Relaxed point defects in BaCaO4 (P21/c)

Each is one defect in a periodic cell, named by the atoms that it adds and removes. Nearby atoms may have rearranged, and its site needn't be the most stable one. Unless it was free, the lattice is the bulk crystal's, which may come from another functional.

O in place of one Ba atom (Ba15Ca16O65, charge -1, atomic moments summing to 0.9 μB), loosely relaxed in r2SCAN:
96
Lattice="0.1482 7.5233 -7.4065 0.1482 -7.5233 -7.4065 -12.5832 0 0.0244" pbc="T T T"
O -11.286 0.956 -13.848
O -9.793 0.955 -13.817
O -6.966 -0.43 -12.313
O -2.307 -0.935 -12.098
O -0.816 -0.925 -12.066
Ca -4.634 -0.473 -12.081
Ba -10.656 -0.943 -11.979
Ba -10.629 2.793 -11.833
O -7.93 -1.333 -11.594
O -7.919 2.428 -11.635
O -4.207 -2.404 -10.571
O -4.207 1.351 -10.559
Ca -7.562 4.339 -10.263
O -11.363 -2.851 -10.153
Ba -1.526 -2.808 -10.242
O -9.883 0.823 -10.218
O -11.365 0.86 -10.185
Ba -1.483 0.965 -10.211
Ca -7.561 -3.27 -10.124
O -9.871 -2.842 -10.124
Ca -7.589 0.511 -10.115
O -11.329 4.685 -10.122
O -5.222 -3.29 -9.902
O -5.243 0.515 -9.855
O -5.226 4.248 -9.892
O -7.038 -5.167 -8.65
O -7.032 -1.42 -8.634
O -7.065 2.491 -8.637
O -7.057 6.05 -8.627
Ca -4.717 -5.153 -8.398
O -2.383 -4.699 -8.399
O -0.89 -4.708 -8.368
Ca -4.713 -1.382 -8.396
O -0.874 -0.963 -8.36
O -2.369 -0.934 -8.392
Ca -4.685 2.387 -8.384
O -2.434 2.825 -8.381
O -0.938 2.81 -8.356
Ca -4.712 6.126 -8.392
Ba -10.711 -4.7 -8.279
Ba -10.679 -0.827 -8.281
Ba -10.682 6.472 -8.273
O -8.169 3.243 -7.986
O -8.03 -4.288 -7.946
O -7.986 -0.5 -7.934
O -9.238 2.449 -7.829
O -4.278 -6.984 -6.872
O -4.275 -3.224 -6.88
O -4.266 0.533 -6.862
O -4.278 4.323 -6.855
Ba -1.597 -6.59 -6.52
O -11.443 -2.821 -6.456
Ba -1.598 -2.827 -6.524
Ca -7.633 -2.376 -6.453
Ba -1.574 0.952 -6.533
Ba -1.539 4.685 -6.539
Ca -7.631 -6.109 -6.418
O -9.951 -2.824 -6.408
O -11.392 0.875 -6.395
O -11.386 4.762 -6.414
Ca -7.639 1.283 -6.338
O -9.904 4.871 -6.309
Ca -7.642 5.264 -6.336
O -5.287 -6.109 -6.179
O -5.285 -2.355 -6.181
O -9.962 0.742 -6.209
O -5.298 1.41 -6.208
O -5.301 5.188 -6.168
O -7.101 -4.206 -4.957
O -7.132 3.286 -5.023
O -7.077 -0.495 -4.929
O -2.447 -4.701 -4.677
O -0.953 -4.688 -4.677
Ca -4.775 -4.247 -4.688
O -2.45 -0.946 -4.681
O -0.962 -0.935 -4.659
Ca -4.762 -0.495 -4.686
Ba -10.741 2.834 -4.749
O -2.442 2.829 -4.703
O -0.947 2.829 -4.652
Ca -4.789 3.286 -4.703
Ba -10.836 -1.021 -4.519
O -8.128 -1.321 -4.262
O -8.074 2.406 -4.249
O -4.334 -2.426 -3.165
O -4.359 1.345 -3.172
Ba -1.628 -2.837 -2.793
O -11.509 0.953 -2.758
Ba -1.672 0.952 -2.832
O -9.992 -2.777 -2.75
Ca -7.709 0.495 -2.707
O -10.018 0.934 -2.721
O -5.364 0.466 -2.477
O -2.513 -0.946 -0.986
O -1.018 -0.923 -0.966
O -8.145 -0.518 -0.536

O in place of one Ca atom (Ba16Ca15O65, charge -2), loosely relaxed in r2SCAN:
96
Lattice="0.1482 7.5233 -7.4065 0.1482 -7.5233 -7.4065 -12.5832 0 0.0244" pbc="T T T"
O -4.047 0.501 -14.294
O -10.005 0.634 -13.902
O -11.473 0.895 -13.804
O -2.296 -0.958 -12.06
Ca -4.616 -0.444 -12.105
Ba -10.717 -0.968 -11.984
O -0.808 -0.961 -12.038
O -8.177 -1.156 -11.748
O -6.707 -1.179 -11.742
O -7.227 2.403 -11.36
O -4.128 -2.389 -10.557
O -4.163 1.342 -10.535
Ca -7.488 -3.015 -10.392
O -11.326 4.466 -10.361
Ba -1.539 -2.84 -10.186
O -11.298 0.984 -10.224
Ba -1.505 0.962 -10.233
O -9.848 4.616 -10.174
O -11.38 -2.906 -10.094
O -9.883 -2.889 -10.058
Ca -7.447 0.509 -10.089
O -9.808 0.917 -10.099
O -5.176 -3.241 -9.895
Ca -7.492 4.383 -9.921
O -5.146 0.492 -9.785
O -5.142 4.207 -9.844
O -7.085 -4.843 -8.995
O -7.073 -1.398 -8.63
O -6.857 6.151 -8.587
O -7.032 2.429 -8.481
O -2.406 -4.696 -8.373
O -0.903 -4.723 -8.351
Ca -4.709 -1.403 -8.391
O -2.352 -0.936 -8.373
Ca -4.702 2.379 -8.356
O -2.349 2.796 -8.374
Ca -4.645 6.141 -8.375
Ba -10.766 6.479 -8.36
Ca -4.879 -5.169 -8.294
O -0.857 -0.956 -8.348
Ba -10.689 -0.941 -8.312
Ba -10.695 2.818 -8.343
O -0.856 2.807 -8.342
O -8.224 6.604 -8.28
Ba -10.671 -4.81 -8.229
O -8.021 -0.472 -7.918
O -8.078 3.304 -7.846
O -7.46 -4.331 -7.65
O -8.377 -5.258 -7.088
O -4.229 4.292 -6.883
O -4.316 -3.221 -6.849
O -4.248 0.553 -6.834
Ba -1.62 -6.583 -6.519
Ba -1.637 -2.867 -6.497
O -9.896 -2.684 -6.497
O -11.455 0.931 -6.451
Ba -1.604 0.917 -6.51
Ba -1.617 4.686 -6.509
O -11.38 -2.87 -6.449
Ca -7.585 -2.238 -6.352
O -9.961 0.917 -6.421
Ca -7.605 1.45 -6.386
O -11.502 4.676 -6.444
O -10.006 4.661 -6.402
Ca -7.592 5.293 -6.418
O -5.231 -6.196 -6.174
O -5.271 -2.274 -6.186
O -5.225 5.15 -6.157
O -5.259 1.425 -6.144
O -7.11 3.365 -4.985
O -7.105 -0.376 -4.9
Ba -9.938 -4.842 -4.811
O -2.548 -4.746 -4.693
O -1.038 -4.72 -4.666
Ca -5.061 -4.321 -4.675
O -7.362 -3.836 -4.679
O -2.449 -0.933 -4.679
Ca -4.796 -0.473 -4.654
O -2.445 2.811 -4.683
Ca -4.787 3.308 -4.656
Ba -10.79 -1.014 -4.577
O -0.956 -0.928 -4.631
Ba -10.772 2.796 -4.574
O -0.951 2.82 -4.645
O -8.118 2.49 -4.292
O -8.132 -1.194 -4.173
O -4.361 -2.422 -3.202
O -4.375 1.377 -3.146
Ba -1.713 -2.878 -2.872
O -11.575 0.913 -2.757
O -10.079 0.911 -2.753
Ba -1.742 0.956 -2.792
Ca -7.705 0.559 -2.614
O -5.344 0.457 -2.455
O -2.506 -1.003 -1.013
O -1.022 -1.004 -0.997

O in place of one Ca atom (Ba16Ca15O65, charge -4), loosely relaxed in r2SCAN:
96
Lattice="0.1482 7.5233 -7.4065 0.1482 -7.5233 -7.4065 -12.5832 0 0.0244" pbc="T T T"
O -4.033 0.49 -14.265
O -9.921 0.674 -13.894
O -11.397 0.944 -13.853
O -2.276 -0.897 -12.073
Ca -4.622 -0.456 -12.075
O -2.392 2.761 -12.075
Ba -10.722 -0.9 -11.999
O -0.791 -0.94 -12.021
O -0.885 2.78 -12.034
O -8.187 -1.238 -11.668
O -6.721 -1.127 -11.746
O -7.241 2.355 -11.301
O -4.025 -2.219 -10.548
O -4.181 1.32 -10.477
Ca -7.435 -3.128 -10.393
O -11.353 4.558 -10.255
Ba -1.531 -2.827 -10.156
Ba -1.541 0.944 -10.209
O -11.339 1.029 -10.218
Ba -1.558 4.63 -10.236
O -11.428 -2.843 -10.105
O -9.931 -2.767 -10.143
Ca -7.468 0.468 -10.054
O -9.845 0.964 -10.115
O -9.866 4.664 -10.116
O -5.032 -3.093 -9.878
Ca -7.497 4.338 -9.857
O -5.172 0.501 -9.706
O -5.141 4.18 -9.722
O -7.209 -4.944 -8.993
O -7.075 -1.435 -8.624
O -6.897 6.107 -8.529
Ca -4.993 -5.251 -8.364
O -2.417 -4.696 -8.368
O -0.903 -4.714 -8.352
O -7.057 2.401 -8.421
O -2.356 6.498 -8.377
Ba -10.355 -4.716 -8.252
Ca -4.723 -1.395 -8.314
Ba -10.746 -0.908 -8.336
O -2.376 -0.929 -8.313
O -0.884 -0.93 -8.295
Ca -4.738 2.356 -8.266
Ba -10.735 2.84 -8.325
O -2.384 2.789 -8.343
O -0.892 2.786 -8.283
Ca -4.638 6.063 -8.28
O -0.872 6.477 -8.344
O -8.172 6.748 -8.116
O -8.05 -0.521 -7.929
O -8.149 3.264 -7.853
O -8.442 -4.372 -6.921
O -4.319 -3.269 -6.837
O -4.278 0.52 -6.758
O -4.25 4.235 -6.792
Ba -1.585 -6.569 -6.513
Ba -1.616 -2.897 -6.48
O -11.531 0.951 -6.451
O -11.569 4.738 -6.466
O -11.491 -2.853 -6.427
Ca -7.657 -2.459 -6.411
O -10.083 -2.364 -6.408
Ba -1.656 0.911 -6.444
O -10.037 0.952 -6.427
Ca -7.664 1.408 -6.368
O -10.073 4.713 -6.432
Ba -1.661 4.677 -6.444
Ca -7.622 5.295 -6.374
O -5.234 -6.215 -6.157
O -5.293 -2.34 -6.162
O -5.298 1.383 -6.069
O -5.221 5.14 -6.092
O -7.12 3.43 -5.162
Ba -9.849 -4.723 -4.884
O -7.156 -0.367 -4.837
Ca -5.011 -4.368 -4.645
O -2.468 -0.995 -4.647
O -0.977 -0.958 -4.611
Ca -4.839 -0.572 -4.612
O -8.35 2.79 -4.643
O -2.493 2.798 -4.612
O -0.997 2.811 -4.598
Ba -10.863 2.863 -4.581
O -7.204 -3.828 -4.513
Ba -10.852 -0.946 -4.509
Ca -4.913 3.204 -4.451
O -8.167 -1.253 -4.161
O -4.34 -2.55 -3.16
O -4.236 1.15 -3.095
O -10.066 0.943 -2.782
O -6.504 2.361 -2.835
Ba -1.679 0.921 -2.74
O -11.565 0.968 -2.729
Ca -7.634 0.472 -2.613
O -5.175 0.215 -2.402
Ba -10.917 -0.961 -0.934

O in place of one Ca atom (Ba16Ca15O65, charge -1, atomic moments summing to 0.9 μB), relaxed in r2SCAN:
96
Lattice="0.1482 7.5233 -7.4065 0.1482 -7.5233 -7.4065 -12.5832 0 0.0244" pbc="T T T"
O -9.995 0.694 -13.886
O -11.463 0.907 -13.795
O -2.302 -0.965 -12.072
Ca -4.623 -0.434 -12.121
Ba -9.938 2.706 -12.119
Ba -10.724 -0.971 -11.97
O -0.813 -0.963 -12.047
O -8.183 -1.155 -11.753
O -6.714 -1.171 -11.75
O -7.309 2.387 -11.411
O -4.141 -2.408 -10.567
O -4.184 1.351 -10.567
Ca -7.481 -2.986 -10.416
O -11.312 4.488 -10.336
Ba -1.533 -2.829 -10.206
O -11.309 0.988 -10.217
Ba -1.522 0.957 -10.249
O -11.366 -2.911 -10.088
Ca -7.459 0.513 -10.093
O -9.82 0.915 -10.08
O -9.836 4.644 -10.148
O -9.87 -2.917 -10.015
Ca -7.492 4.333 -9.956
O -5.184 -3.259 -9.897
O -5.156 4.213 -9.864
O -5.152 0.495 -9.803
O -7.1 -4.816 -8.878
O -7.094 -1.442 -8.606
O -6.903 6.129 -8.625
O -7.036 2.422 -8.499
Ca -4.748 -5.166 -8.358
O -2.383 -4.707 -8.387
O -0.89 -4.722 -8.357
Ca -4.711 -1.4 -8.405
O -2.355 -0.943 -8.375
Ca -4.699 2.38 -8.37
O -2.352 2.795 -8.38
O -0.86 2.806 -8.356
Ca -4.657 6.147 -8.392
O -0.86 -0.962 -8.35
Ba -10.697 -0.932 -8.3
Ba -10.707 2.803 -8.311
Ba -10.765 6.492 -8.344
Ba -10.743 -4.802 -8.225
O -8.009 -0.47 -7.913
O -8.078 3.296 -7.854
O -7.5 -4.468 -7.546
O -8.227 -5.422 -7.005
O -4.211 -6.988 -6.883
O -4.328 -3.231 -6.867
O -4.235 4.301 -6.901
O -4.255 0.547 -6.845
Ba -1.622 -6.592 -6.506
Ba -1.652 -2.871 -6.498
O -9.87 -2.769 -6.52
Ba -1.601 0.925 -6.521
Ba -1.612 4.686 -6.524
O -11.363 -2.873 -6.44
O -11.437 0.934 -6.434
O -9.942 0.91 -6.404
Ca -7.596 1.469 -6.388
O -11.484 4.681 -6.44
O -9.988 4.674 -6.403
Ca -7.583 5.291 -6.432
O -5.314 -6.194 -6.254
Ca -7.589 -2.174 -6.3
O -5.275 -2.284 -6.194
O -5.257 1.425 -6.15
O -5.226 5.166 -6.178
O -7.112 3.361 -4.984
O -7.103 -0.354 -4.88
O -2.545 -4.743 -4.708
O -1.036 -4.715 -4.676
Ca -5.058 -4.316 -4.692
O -7.379 -3.865 -4.742
O -2.44 -0.931 -4.685
Ca -4.779 -0.469 -4.664
O -2.44 2.81 -4.688
O -0.945 2.823 -4.656
Ca -4.778 3.316 -4.689
Ba -10.801 -1.001 -4.583
O -0.948 -0.941 -4.646
Ba -10.762 2.798 -4.578
O -8.142 -1.186 -4.183
O -8.077 2.492 -4.226
O -4.372 -2.412 -3.212
O -4.352 1.379 -3.154
Ba -1.731 -2.878 -2.87
O -11.555 0.918 -2.753
Ba -1.71 0.944 -2.812
O -10.061 0.928 -2.719
Ca -7.686 0.537 -2.641
O -5.343 0.494 -2.451
O -2.506 -0.984 -1.016
O -1.019 -0.998 -1.002
O -8.322 -0.776 -0.776

O in place of one Ca atom (Ba16Ca15O65, charge -3, atomic moments summing to 0.8 μB), relaxed in r2SCAN:
96
Lattice="0.1482 7.5233 -7.4065 0.1482 -7.5233 -7.4065 -12.5832 0 0.0244" pbc="T T T"
O -4.036 0.481 -14.274
O -9.924 0.72 -13.882
O -11.41 0.923 -13.858
O -2.265 -0.905 -12.077
Ca -4.636 -0.458 -12.089
O -0.807 2.799 -12.052
Ba -10.705 -0.937 -12.002
O -0.778 -0.935 -12.029
O -6.752 -1.036 -11.828
O -8.184 -1.302 -11.647
O -7.677 2.422 -11.366
O -4.029 -2.181 -10.541
O -4.164 1.332 -10.504
Ca -7.458 -3.148 -10.33
O -11.35 4.575 -10.255
Ba -1.549 -2.819 -10.172
O -11.358 0.99 -10.203
Ba -1.524 0.951 -10.212
Ba -1.518 4.65 -10.227
O -11.428 -2.867 -10.105
O -9.93 -2.825 -10.104
Ca -7.493 0.487 -10.1
O -9.866 0.939 -10.108
O -9.863 4.684 -10.131
Ca -7.465 4.29 -9.979
O -5.03 -3.107 -9.926
O -5.189 0.537 -9.753
O -5.107 4.195 -9.735
O -7.31 -4.937 -8.831
O -7.062 -1.445 -8.598
O -6.922 6.068 -8.572
O -7.027 2.377 -8.478
O -2.399 -4.695 -8.368
O -0.892 -4.713 -8.352
Ca -4.719 -1.371 -8.357
O -2.355 2.798 -8.355
O -2.34 6.498 -8.377
Ca -4.952 -5.234 -8.335
Ba -10.589 -4.761 -8.286
Ba -10.715 -0.924 -8.324
O -2.364 -0.916 -8.327
O -0.871 -0.926 -8.316
Ca -4.709 2.364 -8.288
Ba -10.705 2.823 -8.314
O -0.862 2.791 -8.298
Ca -4.645 6.071 -8.296
Ba -10.735 6.548 -8.319
O -0.852 6.499 -8.347
O -8.138 6.778 -8.082
O -8.04 -0.538 -7.9
O -8.101 3.249 -7.891
O -4.297 -3.241 -6.862
O -8.693 -4.221 -6.788
O -4.265 0.529 -6.783
O -4.239 4.236 -6.793
Ba -1.597 -6.584 -6.521
Ba -1.628 -2.865 -6.493
O -11.537 -2.805 -6.475
O -11.506 0.946 -6.46
Ba -1.64 0.922 -6.461
O -11.531 4.708 -6.466
Ba -1.649 4.68 -6.463
O -10.085 -2.531 -6.401
O -10.012 0.923 -6.429
Ca -7.636 1.409 -6.39
O -10.035 4.681 -6.423
Ca -7.597 5.263 -6.391
Ca -7.565 -2.368 -6.274
O -5.164 -6.159 -6.142
O -5.242 -2.325 -6.139
O -5.285 1.384 -6.085
O -5.223 5.126 -6.094
O -7.122 3.395 -5.092
O -7.133 -0.395 -4.839
Ba -10.3 -4.746 -4.75
O -2.458 -4.731 -4.673
Ca -4.82 -4.327 -4.664
O -7.032 -4.029 -4.617
O -2.451 -0.978 -4.649
O -0.961 -0.943 -4.616
Ca -4.797 -0.54 -4.612
O -8.318 2.686 -4.576
Ba -10.844 2.839 -4.587
O -2.481 2.802 -4.624
O -0.985 2.81 -4.593
Ba -10.838 -0.934 -4.535
Ca -4.879 3.232 -4.507
O -8.16 -1.27 -4.167
O -4.295 -2.523 -3.152
O -4.276 1.212 -3.1
O -10.074 0.942 -2.764
Ba -1.712 0.921 -2.751
O -11.574 0.929 -2.736
Ca -7.633 0.484 -2.585
O -6.557 2.407 -2.618
O -5.183 0.233 -2.422

O in place of one Ca atom (Ba16Ca15O65, charge +1, atomic moments summing to 0.8 μB), loosely relaxed in r2SCAN:
96
Lattice="0.1482 7.5233 -7.4065 0.1482 -7.5233 -7.4065 -12.5832 0 0.0244" pbc="T T T"
O -11.412 0.94 -13.842
O -9.916 0.876 -13.808
O -2.304 -0.926 -12.086
Ba -10.701 -0.948 -11.974
O -0.817 -0.929 -12.049
Ca -4.6 -0.539 -12.007
Ba -10.578 2.773 -12.007
O -6.718 -1.154 -11.76
O -8.18 -1.226 -11.711
O -7.798 2.44 -11.588
O -4.2 1.378 -10.592
O -4.163 -2.449 -10.536
Ca -7.501 -3.032 -10.38
Ba -1.517 -2.818 -10.208
Ba -1.533 0.961 -10.22
O -11.357 4.667 -10.178
O -11.357 -2.887 -10.075
Ca -7.514 0.442 -10.096
O -11.354 0.943 -10.138
O -9.858 0.952 -10.105
O -9.87 4.686 -10.132
O -9.863 -2.871 -10.031
Ca -7.573 4.39 -9.979
O -5.223 -3.275 -9.874
O -5.228 4.262 -9.932
O -5.172 0.509 -9.85
O -7.243 -4.872 -8.741
O -7.076 2.416 -8.684
O -7.083 -1.462 -8.594
O -6.961 6.16 -8.617
Ca -4.741 -5.11 -8.453
O -2.378 -4.704 -8.37
O -0.88 -4.713 -8.354
Ca -4.707 -1.392 -8.385
O -2.356 -0.942 -8.379
O -0.861 -0.94 -8.354
Ca -4.712 2.388 -8.396
O -2.367 2.829 -8.404
O -0.873 2.82 -8.364
Ca -4.661 6.121 -8.416
Ba -10.599 -4.767 -8.255
Ba -10.685 -0.94 -8.277
Ba -10.707 2.83 -8.264
Ba -10.767 6.58 -8.276
O -8.006 -0.488 -7.912
O -8.022 3.292 -7.921
O -7.66 -5.271 -7.393
O -7.106 -6.394 -7.041
O -4.295 -6.948 -6.852
O -4.29 -3.225 -6.854
O -4.283 0.542 -6.87
O -4.261 4.303 -6.935
Ba -1.587 -6.571 -6.513
O -11.337 -2.85 -6.463
Ba -1.588 -2.822 -6.529
Ba -1.611 0.949 -6.526
Ba -1.626 4.698 -6.528
O -9.841 -2.842 -6.435
O -9.93 0.943 -6.396
O -11.424 0.951 -6.417
Ca -7.615 1.457 -6.414
O -11.462 4.706 -6.432
O -9.965 4.709 -6.412
Ca -7.59 5.266 -6.391
Ca -7.595 -2.212 -6.338
O -5.168 -6.107 -6.155
O -5.291 1.43 -6.199
O -5.223 5.187 -6.194
O -5.294 -2.359 -6.148
O -7.11 3.353 -4.994
O -7.108 -0.412 -4.893
O -7.135 -4.199 -4.814
O -2.432 -4.679 -4.689
O -0.94 -4.672 -4.653
Ca -4.733 -4.2 -4.655
O -2.432 -0.94 -4.687
O -0.938 -0.924 -4.661
Ca -4.764 -0.449 -4.69
O -2.434 2.836 -4.685
O -0.94 2.843 -4.663
Ca -4.77 3.306 -4.722
Ba -10.763 -0.95 -4.579
Ba -10.747 2.825 -4.558
O -8.079 -1.314 -4.184
O -8.053 2.476 -4.224
O -4.339 -2.391 -3.168
O -4.356 1.387 -3.181
Ba -1.648 -2.809 -2.817
Ba -1.69 0.968 -2.825
Ca -7.66 0.563 -2.726
O -11.51 0.937 -2.746
O -10.016 0.916 -2.729
O -5.326 0.497 -2.453
O -2.527 -0.919 -0.987
O -1.039 -0.937 -0.961
O -8.27 -0.662 -0.708
